Relaxed crystal structures

Gd2Cu3Sn6 (I4mm), relaxed in r2SCAN:
{"group": "I4mm", "cell": {"a": 4.421, "c": 25.457}, "sites": [["Gd", "2a", 0, 0, 0], ["Gd", "2a", 0, 0, 0.3139], ["Cu", "2a", 0, 0, 0.5526], ["Cu", "4b", 0, 0.5, 0.4029], ["Sn", "2a", 0, 0, 0.4552], ["Sn", "2a", 0, 0, 0.846], ["Sn", "4b", 0, 0.5, 0.106], ["Sn", "4b", 0, 0.5, 0.2193]]}

La3Cu2Si4 (P-62m), relaxed in r2SCAN:
{"group": "P-62m", "cell": {"a": 7.105, "c": 4.42}, "sites": [["La", "3f", 0.6704, 0, 0], ["Cu", "2d", "1/3", "2/3", 0.5], ["Si", "1b", 0, 0, 0.5], ["Si", "3g", 0.3379, 0, 0.5]]}

Sr3NiCu2 (C2/m), relaxed in r2SCAN:
{"group": "C2/m", "cell": {"a": 7.317, "b": 12.709, "c": 8.22, "beta": 107.18}, "sites": [["Sr", "4i", 0.5834, 0, 0.2521], ["Sr", "8j", 0.0843, 0.1626, 0.2531], ["Ni", "4i", 0.1619, 0, 0.0011], ["Cu", "8j", 0.3303, 0.1645, -0.0006]]}

Ba3NiCu2 (C2/m), relaxed in r2SCAN:
{"group": "C2/m", "cell": {"a": 7.578, "b": 13.181, "c": 8.801, "beta": 107.17}, "sites": [["Ba", "4i", 0.5829, 0, 0.243], ["Ba", "8j", 0.0837, 0.1618, 0.2444], ["Ni", "4i", 0.1594, 0, 0.0008], ["Cu", "8j", 0.3299, 0.1645, -0.0002]]}

CaLaNiCu3 (Cm), relaxed in r2SCAN:
{"group": "Im", "cell": {"a": 7.084, "b": 4.306, "c": 7.305, "beta": 90.19}, "sites": [["La", "2a", 0.25, 0, 0.538], ["Ca", "2a", 0.7462, 0, 0.4454], ["Ni", "2a", 0.0521, 0, 0.1507], ["Cu", "2a", 0.4287, 0, 0.1512], ["Cu", "2a", 0.5579, 0, 0.8209], ["Cu", "2a", 0.9391, 0, 0.828]]}

Ca3NiCu2 (C2/c), relaxed in r2SCAN:
{"group": "C2/c", "cell": {"a": 12.377, "b": 10.675, "c": 5.861, "beta": 134.95}, "sites": [["Ca", "4e", 0, 0.8957, 0.25], ["Ca", "8f", 0.3308, 0.8895, 0.2412], ["Ni", "4e", 0, 0.1949, 0.25], ["Cu", "8f", 0.3366, 0.1933, 0.2545]]}

Ca3NiCu2 (Cmcm), relaxed in PBE:
{"group": "Cmcm", "cell": {"a": 12.457, "b": 10.794, "c": 4.168}, "sites": [["Ca", "4c", 0, 0.1468, 0.25], ["Ca", "8g", 0.3383, 0.1387, 0.25], ["Ni", "4c", 0, 0.447, 0.25], ["Cu", "8g", 0.3349, 0.4389, 0.25]]}
